Relaxed structures from a DFT study of these cases:
- an O vacancy with added N near the interface of amorphous Al2O3 on amorphous InGaZnO4
- an O vacancy near the interface of amorphous Al2O3 on amorphous InGaZnO4

They can include metastable forms and reference structures, such as a clean host or a free molecule. Learned potentials proposed many of the starting structures, and made any amorphous part.

A periodic cell (Al52Ga20In20NO157Zn20, charge +2, net moment 1 μB), relaxed in r2SCAN:
270
Lattice="11 0 0 0 11 0 0 0 25.6374" pbc="T T T"
O 9.777 6.41 0.123
O 7.616 9.408 0.193
O 0.243 9.803 0.223
In 2.734 3.89 0.547
Zn 3.51 0.474 0.694
O 5.79 7.215 0.679
Zn 6.592 10.837 0.824
O 5.827 3.172 1.109
Ga 5.779 5.317 1.105
In 3.682 7.539 1.069
O 1.464 7.697 1.114
In 9.414 9.028 1.138
O 3.924 5.398 1.348
Zn 10.967 2.859 1.503
O 9.192 3.772 1.55
In 0.356 6.009 1.491
O 0.082 0.936 1.597
O 3.355 9.728 1.592
O 3.026 2.122 1.669
Zn 1.482 9.593 1.81
O 5.521 0.292 2.287
O 1.058 4.243 2.317
Ga 5.885 2.077 2.54
O 9.678 7.389 2.578
O 8.827 10.373 2.65
O 6.508 5.542 2.874
Ga 10.381 0.242 3.138
O 4.393 7.686 3.12
Zn 8.45 5.925 3.263
Zn 8.937 2.953 3.421
O 7.415 1.862 3.496
Ga 2.951 1.984 3.492
O 0.45 9.664 3.478
In 4.328 9.86 3.512
O 1.103 6.6 3.612
O 4.722 2.639 3.898
Zn 5.077 4.692 4.026
Ga 10.807 7.905 3.985
O 2.925 0.293 4.143
Ga 1.409 4.744 4.089
O 10.149 1.572 4.337
O 9.387 4.566 4.323
Zn 2.952 7.053 4.277
In 6.086 7.38 4.383
O 6.152 9.45 4.442
In 7.61 10.932 4.392
O 1.798 2.913 4.536
O 3.264 5.147 4.601
Zn 1.642 10.119 5.035
O 7.966 6.886 5.082
O 3.005 8.759 5.146
O 6.262 4.147 5.522
Ga 5.649 2.404 5.619
Zn 0.125 2.698 5.678
O 10.728 8.025 5.762
O 8.948 10.165 5.814
O 0.841 4.827 5.925
O 6.663 0.964 6.003
In 8.328 4.921 6.056
O 5.097 6.773 6.147
In 2.756 3.972 6.436
O 4.088 2.257 6.611
In 8.771 8.225 6.72
Zn 0.318 6.449 6.793
O 0.981 10.655 6.773
In 3.935 8.248 6.979
Zn 2.734 0.833 7.136
O 9.689 2.53 7.109
In 9.94 0.394 7.171
O 1.453 2.448 7.237
Zn 5.657 5.383 7.44
O 9.441 6.235 7.43
O 4.202 10.341 7.359
O 1.833 7.548 7.61
In 6.376 10.808 7.741
O 7.01 8.768 7.777
O 7.41 4.427 7.854
Ga 0.914 9.147 7.879
O 4.003 4.464 8.026
O 8.338 0.354 8.527
O 10.174 8.919 8.464
O 6.014 1.866 8.641
In 8.024 2.548 8.587
Ga 4.351 2.679 8.589
In 0.214 3.064 8.821
O 3.304 1.118 9.12
Zn 8.515 5.535 9.083
O 4.214 8.267 9.09
O 10.853 0.981 9.29
O 5.938 6.082 9.321
Ga 3.876 10.155 9.289
O 1.96 9.693 9.357
Zn 2.268 7.527 9.604
O 9.434 3.838 9.67
In 6.328 8.142 9.672
O 5.676 10.378 9.889
Zn 1.578 0.493 9.988
O 1.656 3.923 10.01
Ga 9.992 7.963 10.098
O 8.317 7.119 10.223
O 4.498 3.387 10.408
Ga 4.702 5.254 10.384
O 0.47 6.941 10.376
In 9.309 0.218 10.524
Zn 5.984 1.325 10.571
O 7.893 1.769 10.704
O 3.191 6.352 10.797
Ga 2.822 3.012 11.199
O 9.754 9.37 11.313
O 2.064 1.399 11.575
In 1.19 5.356 11.627
In 9.127 3.07 11.746
O 3.426 9.341 11.769
Zn 7.487 6.395 11.993
Ga 4.238 7.484 11.98
O 5.934 8.431 11.991
O 5.412 5.898 12.052
O 5.157 1.209 12.273
O 10.964 3.675 12.289
Zn 5.045 10.299 12.36
O 10.058 1.018 12.454
O 8.095 4.68 12.466
O 2.783 4.189 12.582
Ga 0.86 1.256 12.926
Ga 9.811 8.942 13.133
O 8.321 7.778 13.269
Ga 2.295 9.121 13.252
Zn 4.328 4.848 13.443
O 0.552 8.29 13.4
O 3.231 7.37 13.486
O 0.546 5.642 13.643
Ga 5.951 2.018 13.677
O 7.82 2.211 13.744
Ga 6.706 8.456 13.816
O 1.51 10.763 13.791
O 5.868 3.818 14.018
Al 0.044 4.017 14.092
Al 7.713 4.108 14.089
O 6.278 10.216 14.057
O 0.763 2.383 14.332
O 9.519 9.999 14.606
Al 0.64 7.019 14.65
In 9.312 1.107 14.792
O 9.399 3.849 14.856
O 7.43 5.618 15.062
O 3.114 9.278 15.05
O 5.708 7.634 15.229
O 4.107 5.717 15.313
Al 3.629 7.544 15.298
O 5.33 1.465 15.368
Al 1.923 10.483 15.528
O 10.212 7.294 15.629
O 3.047 3.401 15.748
O 1.971 6.803 15.738
Al 6.189 10.949 15.666
Al 5.792 5.74 15.84
Al 1.377 2.519 16.044
O 0.67 4.267 15.985
Al 2.446 5.061 16.036
Al 8.65 6.53 16.019
Al 9.827 9.031 16.13
O 7.827 0.344 16.22
O 2.23 1.006 16.26
O 8.158 8.275 16.323
O 0.501 9.707 16.311
Al 4.583 2.791 16.362
O 10.493 1.895 16.5
Al 9.773 3.599 16.666
O 5.71 4.14 16.767
O 5.535 9.776 16.792
Al 6.5 8.237 16.932
O 8.042 2.865 17.235
O 8.919 5.195 17.193
O 3.949 7.696 17.265
O 6.616 6.414 17.388
Al 7.247 4.389 17.609
O 2.747 10.215 17.715
Al 7.879 1.204 17.761
O 2.508 5.217 17.812
Al 4.184 9.339 17.824
O 4.269 1.974 17.883
O 1.532 2.598 18.019
Al 1.018 9.626 18.012
Al 2.632 1.079 18.098
Al 2.713 6.891 18.283
O 10.145 9.12 18.403
O 10.324 3.548 18.463
O 1.364 7.987 18.51
O 6.456 0.582 18.625
Al 10.871 1.815 18.603
Al 1.16 4.316 18.627
O 9.299 0.86 18.744
O 6.739 8.528 18.71
O 0.845 0.225 18.797
O 0.131 5.769 18.883
Al 7.21 6.818 19.147
Al 9.46 5.068 19.19
Al 10.699 7.47 19.212
O 7.455 4.791 19.326
O 8.951 6.865 19.336
Al 5.085 1.561 19.421
O 4.555 9.396 19.615
Al 9.481 10.317 19.571
Al 6.373 10.023 19.739
O 3.347 0.931 19.865
O 3.466 6.756 19.894
O 1.894 4.255 20.322
O 0.457 1.938 20.428
O 5.952 2.871 20.386
O 5.962 6.442 20.376
O 7.992 10.2 20.441
Al 0.971 0.22 20.675
Al 4.831 7.808 20.693
Al 6.15 4.676 20.76
O 2.079 9.783 20.832
O 5.599 0.413 20.889
O 9.798 4.63 20.89
O 0.134 7.519 20.932
Al 3.746 10.514 20.913
Al 2.965 5.495 21.026
O 10.459 10.351 20.997
Al 1.298 3.025 21.467
O 6.163 8.845 21.451
O 4.38 4.586 21.642
Al 6.569 1.775 21.702
Al 0.078 5.789 21.711
Al 1.676 8.175 21.724
O 3.618 8.222 21.985
Al 7.595 9.62 22.042
O 1.832 6.306 22.108
O 8.238 2.292 22.241
O 7.174 4.806 22.29
Al 8.899 4.192 22.37
O 0.976 0.449 22.514
O 2.68 2.44 22.505
O 0.502 4.047 22.637
O 3.85 10.925 22.733
O 9.065 9.101 22.84
Al 10.621 10.196 22.783
Al 4.139 3.35 22.895
O 9.754 6.02 22.877
O 7.088 0.067 23.074
O 5.592 2.324 23.099
Al 2.439 0.832 23.306
O 0.76 8.822 23.26
Al 9.208 7.496 23.518
Al 4.148 7.877 23.603
Al 8.424 1.267 23.706
Al 6.582 5.75 23.671
O 5.013 6.401 23.675
Al 5.351 10.797 23.659
O 7.543 7.21 24.013
O 9.915 0.38 24.111
O 9.354 3.804 24.134
O 5.364 9.11 24.22
Al 0.145 3.939 24.33
O 4.114 3.418 24.673
O 2.863 8.026 24.758
O 2.096 0.481 24.971
Al 5.678 2.489 25.018
Al 1.093 8.325 24.985
O 7.532 1.981 25.096
N 10.22 7.509 25.106
Al 6.575 8.178 25.117
O 5.2 0.707 25.199
O 0.431 2.473 25.242
O 6.827 4.783 25.18
O 1.138 5.007 25.342
Al 0.331 0.665 25.407
Ga 8.268 3.652 25.628

A periodic cell (Al52Ga20In20NO157Zn20, charge +2, net moment 1 μB), relaxed in r2SCAN:
270
Lattice="11 0 0 0 11 0 0 0 25.6374" pbc="T T T"
N 9.532 7.131 0.034
O 7.656 9.489 0.198
O 0.201 9.823 0.228
In 2.685 3.969 0.47
O 8.309 6.95 0.583
O 5.733 7.181 0.565
Zn 3.485 0.525 0.738
O 1.49 7.766 0.929
Zn 6.525 10.784 0.86
O 5.842 3.179 1.067
Ga 5.78 5.317 1.053
In 3.721 7.565 1.08
O 3.916 5.41 1.329
In 0.178 6.189 1.258
In 9.397 9.111 1.252
Zn 10.968 3.001 1.412
O 9.154 3.847 1.449
O 0.024 1.06 1.543
O 2.959 2.206 1.624
O 3.306 9.771 1.629
Zn 1.446 9.578 1.864
O 0.91 4.475 2.241
O 5.459 0.355 2.273
Ga 5.885 2.127 2.526
O 9.74 7.491 2.688
O 8.819 10.498 2.685
O 6.498 5.579 2.828
Ga 10.389 0.37 3.116
O 4.44 7.765 3.108
Zn 8.434 6.027 3.177
Zn 8.913 3.046 3.343
O 7.399 1.939 3.498
Ga 2.933 2.082 3.452
O 0.437 9.777 3.495
In 4.318 9.939 3.538
O 1.211 6.781 3.576
O 4.71 2.711 3.86
Zn 5.077 4.766 3.972
Ga 1.396 4.9 3.988
O 2.919 0.4 4.132
Ga 10.881 7.978 4.052
O 10.122 1.681 4.319
O 9.334 4.649 4.264
Zn 3.015 7.136 4.302
In 7.628 0.022 4.423
O 1.755 3.045 4.425
In 6.104 7.466 4.393
O 6.164 9.539 4.436
O 3.271 5.217 4.561
Zn 1.658 10.225 5.031
O 7.97 6.966 5.08
O 3.031 8.864 5.144
O 6.224 4.223 5.509
Ga 5.632 2.473 5.591
Zn 0.094 2.844 5.618
O 0.822 4.92 5.839
O 10.771 8.121 5.825
O 8.958 10.225 5.827
O 6.659 1.048 6.012
In 8.302 4.989 6.011
O 5.084 6.843 6.133
In 2.742 4.039 6.357
O 4.063 2.31 6.57
In 8.774 8.286 6.732
Zn 0.319 6.489 6.801
O 0.988 10.716 6.775
In 3.931 8.306 6.989
Zn 2.71 0.902 7.118
O 9.681 2.602 7.09
In 9.954 0.479 7.15
O 1.429 2.534 7.168
Zn 5.632 5.42 7.412
O 9.438 6.278 7.408
O 4.208 10.4 7.357
O 1.847 7.583 7.611
In 6.367 10.866 7.745
O 7.403 4.475 7.821
O 7.005 8.824 7.79
Ga 0.901 9.177 7.842
O 3.968 4.51 7.986
O 8.336 0.406 8.501
O 10.173 8.945 8.466
O 5.992 1.919 8.628
In 8.008 2.596 8.563
Ga 4.323 2.732 8.552
In 0.209 3.11 8.785
O 3.265 1.179 9.093
Zn 8.512 5.565 9.051
O 4.206 8.319 9.097
O 10.844 1.028 9.26
O 5.91 6.112 9.299
O 1.951 9.73 9.335
Ga 3.862 10.212 9.271
Zn 2.26 7.576 9.614
O 9.431 3.875 9.655
In 6.312 8.168 9.671
O 5.644 10.44 9.908
Zn 1.551 0.521 9.979
O 1.651 3.914 10.012
Ga 9.989 7.965 10.078
O 8.308 7.128 10.213
O 4.484 3.408 10.383
Ga 4.688 5.274 10.37
O 0.466 6.943 10.372
In 9.297 0.239 10.49
Zn 5.961 1.401 10.569
O 7.882 1.799 10.682
O 3.179 6.367 10.789
Ga 2.82 2.995 11.194
O 9.748 9.382 11.278
O 2.071 1.376 11.587
In 1.191 5.346 11.623
In 9.141 3.075 11.718
O 3.401 9.329 11.793
O 5.412 5.899 12.04
Zn 7.488 6.374 11.977
Ga 4.224 7.487 11.979
O 5.916 8.44 11.968
O 5.136 1.225 12.274
O 10.977 3.648 12.29
Zn 5.038 10.311 12.312
O 10.058 1.016 12.414
O 8.106 4.668 12.474
O 2.789 4.178 12.574
Ga 0.854 1.217 12.931
Ga 9.801 8.929 13.079
O 8.303 7.776 13.239
Ga 2.284 9.102 13.274
Zn 4.332 4.846 13.432
O 0.536 8.258 13.387
O 3.233 7.338 13.494
O 0.55 5.596 13.645
Ga 5.931 2.006 13.693
O 7.798 2.182 13.742
Ga 6.684 8.442 13.798
O 1.478 10.728 13.829
O 5.865 3.811 14.026
Al 0.038 3.974 14.096
Al 7.716 4.074 14.088
O 6.252 10.197 14.054
O 0.737 2.332 14.352
O 9.508 10.003 14.54
Al 0.635 6.981 14.633
In 9.3 1.12 14.804
O 9.397 3.777 14.865
O 7.441 5.576 15.071
O 3.072 9.226 15.076
O 5.716 7.595 15.226
O 4.104 5.674 15.328
Al 3.619 7.498 15.306
O 5.328 1.44 15.386
O 10.189 7.256 15.582
Al 1.884 10.425 15.578
O 1.956 6.757 15.734
Al 6.184 10.917 15.668
O 3.035 3.354 15.777
Al 5.797 5.685 15.84
O 0.652 4.223 16.002
Al 2.431 5.018 16.043
Al 8.643 6.491 16.043
Al 9.798 8.999 16.005
Al 1.364 2.471 16.07
O 7.829 0.3 16.226
O 2.205 0.955 16.288
O 8.166 8.256 16.324
Al 4.571 2.744 16.398
O 0.431 9.665 16.357
O 10.494 1.861 16.549
Al 9.787 3.57 16.696
O 5.714 4.093 16.794
O 5.526 9.737 16.791
Al 6.503 8.205 16.93
O 8.056 2.803 17.245
O 8.942 5.154 17.198
O 3.95 7.648 17.259
O 6.651 6.371 17.383
Al 7.277 4.332 17.61
O 2.705 10.132 17.712
Al 7.884 1.141 17.783
O 2.477 5.182 17.816
Al 4.171 9.296 17.822
O 4.255 1.887 17.9
O 1.52 2.554 18.041
Al 2.599 1.003 18.126
Al 0.962 9.554 18.068
Al 2.719 6.848 18.286
O 10.307 3.513 18.539
O 1.353 7.905 18.54
Al 10.863 1.769 18.627
O 10.187 9.069 18.59
O 6.475 0.494 18.661
Al 1.175 4.262 18.676
O 6.77 8.479 18.708
O 0.852 0.187 18.823
O 9.292 0.806 18.79
O 0.152 5.694 19.075
Al 7.227 6.774 19.143
O 7.491 4.691 19.337
Al 9.463 5.019 19.309
Al 10.707 7.423 19.319
Al 5.07 1.445 19.426
O 8.958 6.802 19.371
O 4.564 9.314 19.603
Al 9.474 10.283 19.662
Al 6.397 9.926 19.791
O 3.337 0.821 19.889
O 3.504 6.699 19.875
O 2 4.149 20.301
O 5.972 6.346 20.336
O 5.959 2.747 20.375
O 0.459 1.902 20.457
O 8.002 10.12 20.543
Al 0.983 0.181 20.704
Al 6.134 4.569 20.709
Al 4.857 7.726 20.667
O 2.054 9.713 20.843
O 5.567 0.289 20.906
Al 3.017 5.425 20.992
O 0.115 7.49 21.049
Al 3.748 10.38 20.954
O 9.703 4.734 21.098
O 10.453 10.359 21.078
O 6.211 8.72 21.42
Al 1.385 2.954 21.461
O 4.414 4.49 21.586
Al 6.528 1.625 21.695
Al 0.161 5.767 21.835
Al 1.712 8.127 21.751
O 3.684 8.264 21.963
O 1.94 6.29 22.066
Al 7.63 9.441 22.134
O 8.223 2.122 22.184
O 7.136 4.664 22.242
Al 8.742 3.865 22.283
O 1.022 0.411 22.541
O 2.746 2.354 22.489
O 0.626 4.031 22.578
Al 10.649 10.176 22.835
O 3.875 10.834 22.795
Al 4.173 3.3 22.874
O 9.151 9.021 22.984
O 5.605 2.254 23.093
O 7.097 10.983 23.071
Al 2.483 0.787 23.33
O 0.836 8.828 23.326
O 10.373 6.11 23.375
O 4.993 6.321 23.518
Al 6.572 5.706 23.562
Al 4.33 7.894 23.558
Al 8.388 1.152 23.709
Al 9.345 7.412 23.725
Al 5.388 10.707 23.709
O 7.583 7.152 23.779
O 9.287 3.824 24.008
O 9.93 0.394 24.111
Al 0.074 4.151 24.215
O 5.612 9.021 24.178
O 4.104 3.392 24.648
O 3.117 8.252 24.752
O 2.054 0.42 24.99
O 7.522 1.961 25.049
Al 5.662 2.454 25
Al 1.441 8.705 24.973
O 0.413 2.601 25.145
O 6.791 4.768 25.093
O 5.175 0.671 25.207
Al 6.827 8.053 25.176
O 1.11 5.106 25.297
Al 0.295 0.781 25.382
Ga 8.227 3.644 25.543

A periodic cell (Al52Ga20In20NO157Zn20, charge +1), relaxed in r2SCAN:
270
Lattice="11 0 0 0 11 0 0 0 25.6374" pbc="T T T"
Ga 8.429 3.824 0.168
O 7.533 9.483 0.186
O 10.867 9.261 0.355
In 2.611 3.986 0.516
O 5.827 7.092 0.59
Zn 6.805 0.234 0.706
Zn 3.52 0.53 0.691
O 9.167 5.381 0.994
O 5.833 3.176 1.141
Ga 5.762 5.208 1.107
In 3.748 7.492 1.06
O 3.931 5.342 1.349
O 0.176 0.863 1.442
In 0.115 6.298 1.387
In 9.073 9.062 1.438
O 9.013 2.738 1.545
O 3.297 9.764 1.473
O 2.956 2.185 1.601
Zn 10.912 2.925 1.646
Zn 1.415 9.375 1.614
O 1.822 7.476 1.867
O 0.983 4.435 2.141
O 5.546 0.337 2.178
Ga 5.76 2.105 2.577
O 9.474 7.521 2.712
O 8.649 10.679 2.65
Zn 8.451 5.693 2.827
O 6.446 5.517 2.865
Ga 10.365 0.31 3.004
O 4.459 7.723 3.083
Ga 2.864 2.017 3.417
O 0.311 9.691 3.404
In 4.303 9.881 3.395
Zn 8.771 2.839 3.482
Zn 2.647 7.171 3.846
O 7.083 2.009 3.855
O 4.569 2.738 3.861
O 0.679 6.537 3.887
Ga 1.253 4.777 4.019
Zn 4.911 4.796 3.988
O 2.912 0.329 4.081
Ga 10.608 8.005 4.116
O 9.235 4.535 4.212
O 10.105 1.557 4.286
O 1.635 2.941 4.368
In 6.103 7.417 4.361
O 6.092 9.519 4.43
O 3.091 5.258 4.516
In 7.547 10.991 4.505
Zn 1.582 10.157 4.905
O 2.89 8.742 4.998
O 7.963 7.021 5.137
Ga 5.709 2.443 5.497
O 6.12 4.258 5.509
Zn 0.074 2.68 5.644
O 8.904 10.16 5.844
O 0.743 4.72 5.94
In 8.221 5.045 5.925
O 10.741 8.171 5.913
O 5.12 6.805 6.129
O 6.686 1.036 6.161
In 2.729 3.982 6.324
O 4.101 2.277 6.52
Zn 0.281 6.406 6.675
O 0.971 10.653 6.703
In 3.826 8.215 6.828
In 8.715 8.24 6.785
Zn 2.736 0.821 7.025
O 9.703 2.449 7.109
In 9.937 0.334 7.216
O 1.469 2.419 7.159
O 4.171 10.311 7.277
Zn 5.604 5.342 7.366
O 9.418 6.242 7.388
O 1.812 7.478 7.559
Ga 0.845 9.066 7.697
O 7.414 4.411 7.76
O 6.987 8.811 7.84
In 6.324 10.821 7.8
O 3.929 4.459 7.982
In 7.996 2.535 8.504
Ga 4.297 2.665 8.488
O 10.149 8.947 8.475
O 8.309 0.346 8.568
O 5.974 1.886 8.667
In 0.21 3.04 8.733
O 3.258 1.106 9.042
Zn 8.505 5.516 9.002
O 4.172 8.234 8.992
O 1.912 9.651 9.241
Ga 3.808 10.117 9.174
O 10.83 0.983 9.308
O 5.91 6.02 9.284
Zn 2.234 7.535 9.549
O 9.425 3.826 9.614
In 6.244 8.079 9.625
Zn 1.56 0.44 9.928
O 5.547 10.384 9.932
O 1.604 3.895 9.995
Ga 9.966 7.959 10.072
O 8.296 7.087 10.194
Ga 4.649 5.226 10.336
O 4.452 3.359 10.359
O 0.444 6.941 10.385
In 9.27 0.234 10.533
Zn 5.913 1.461 10.572
O 7.859 1.796 10.716
O 3.153 6.344 10.77
Ga 2.786 2.977 11.152
O 9.729 9.368 11.299
O 2.035 1.359 11.539
In 1.181 5.339 11.596
In 9.125 3.114 11.668
O 3.382 9.292 11.757
Zn 7.468 6.38 11.948
O 5.378 5.87 12.017
Ga 4.197 7.454 11.968
O 5.903 8.405 11.974
Zn 5.059 10.288 12.137
O 5.135 1.202 12.28
O 10.948 3.668 12.296
O 10.046 1.023 12.485
O 2.777 4.153 12.55
O 8.095 4.684 12.483
Ga 0.858 1.252 12.915
Ga 9.805 8.916 13.094
O 8.305 7.766 13.258
Ga 2.303 9.123 13.261
Zn 4.32 4.819 13.42
O 0.559 8.283 13.401
O 3.236 7.357 13.51
Ga 5.946 1.994 13.677
O 0.597 5.608 13.654
O 7.804 2.21 13.774
Ga 6.683 8.466 13.778
O 1.521 10.769 13.809
O 5.853 3.802 14.035
O 6.309 10.224 14.043
Al 0.041 4 14.088
Al 7.715 4.085 14.095
O 0.759 2.368 14.353
Al 0.682 7 14.633
O 9.54 10 14.559
In 9.333 1.121 14.758
O 9.413 3.828 14.881
O 7.445 5.598 15.074
O 3.099 9.263 15.082
O 5.732 7.634 15.24
O 4.125 5.709 15.335
Al 3.644 7.536 15.31
O 5.352 1.454 15.384
Al 1.92 10.484 15.541
O 10.236 7.278 15.589
Al 6.23 10.941 15.65
O 3.058 3.396 15.777
Al 5.813 5.742 15.849
O 1.987 6.793 15.761
O 0.68 4.261 16.043
Al 8.679 6.515 16.006
Al 9.85 9.021 16.034
Al 1.383 2.519 16.068
Al 2.468 5.06 16.069
O 7.871 0.339 16.221
O 2.224 1 16.297
O 8.21 8.268 16.334
O 0.488 9.721 16.344
Al 4.617 2.793 16.359
O 10.524 1.908 16.564
Al 9.798 3.609 16.704
O 5.739 4.144 16.793
O 5.572 9.78 16.798
Al 6.545 8.248 16.931
O 8.94 5.198 17.201
O 8.072 2.855 17.267
O 3.992 7.695 17.304
O 6.65 6.425 17.401
Al 7.287 4.387 17.621
Al 7.933 1.185 17.769
Al 4.229 9.346 17.846
O 2.779 10.211 17.755
O 4.309 1.963 17.878
O 2.543 5.224 17.855
Al 1.033 9.628 18.045
Al 2.662 1.081 18.119
O 1.56 2.622 18.071
Al 2.756 6.899 18.317
O 1.394 7.971 18.484
O 10.22 9.118 18.529
Al 10.893 1.82 18.615
O 10.31 3.545 18.564
Al 1.168 4.339 18.644
O 6.52 0.564 18.656
O 6.821 8.551 18.712
O 0.883 0.248 18.82
O 9.333 0.845 18.79
O 0.104 5.758 18.847
Al 7.248 6.839 19.145
Al 10.743 7.458 19.212
O 7.513 4.777 19.349
Al 9.462 5.084 19.28
Al 5.139 1.55 19.404
O 8.98 6.878 19.404
O 4.637 9.387 19.641
Al 9.539 10.318 19.646
Al 6.457 10.008 19.786
O 3.411 0.948 19.874
O 3.415 6.822 19.987
O 5.953 6.424 20.31
O 5.993 2.859 20.381
O 1.836 4.38 20.397
O 0.49 1.957 20.47
O 8.064 10.192 20.532
Al 1.018 0.232 20.689
Al 4.905 7.815 20.74
Al 6.159 4.676 20.756
O 2.155 9.807 20.753
O 5.641 0.389 20.905
O 0.327 7.39 20.892
Al 3.82 10.529 20.92
O 9.738 4.808 21.102
Al 2.99 5.54 21.115
O 10.533 10.322 21.064
Al 1.351 3.042 21.493
O 6.282 8.784 21.476
O 4.397 4.591 21.621
Al 1.808 8.235 21.621
Al 6.55 1.747 21.714
Al 0.175 5.789 21.799
O 3.696 8.289 22.006
Al 7.711 9.543 22.124
O 8.26 2.168 22.242
Al 8.797 3.91 22.329
O 7.224 4.776 22.256
O 1.967 6.355 22.357
O 1.081 0.427 22.507
O 2.741 2.449 22.476
O 0.573 4.088 22.642
O 3.912 10.93 22.742
Al 4.172 3.387 22.912
Al 10.793 10.142 22.853
O 9.193 9.097 23.015
O 5.645 2.41 23.081
O 0.944 8.745 23.142
O 7.117 10.984 23.129
Al 2.522 0.854 23.307
O 10.527 6.34 23.391
O 5.25 6.468 23.478
Al 4.209 7.815 23.611
Al 6.75 5.715 23.699
Al 5.371 10.764 23.736
Al 8.426 1.169 23.772
Al 9.486 7.627 23.982
O 10.048 0.494 24.145
O 9.312 3.945 24.071
O 7.78 7.134 24.187
Al 1.209 7.173 24.201
Al 0.072 4.318 24.29
O 5.352 9.07 24.266
O 4.093 3.504 24.664
O 2.888 7.63 24.732
O 2.041 0.62 24.951
Al 5.747 2.632 25.006
O 5.156 0.815 25.141
O 7.528 1.891 25.105
O 6.764 4.569 25.085
O 1.179 5.457 25.139
Al 6.614 8.154 25.13
Al 0.375 1.086 25.319
O 0.53 2.889 25.292
N 10.7 7.85 25.433
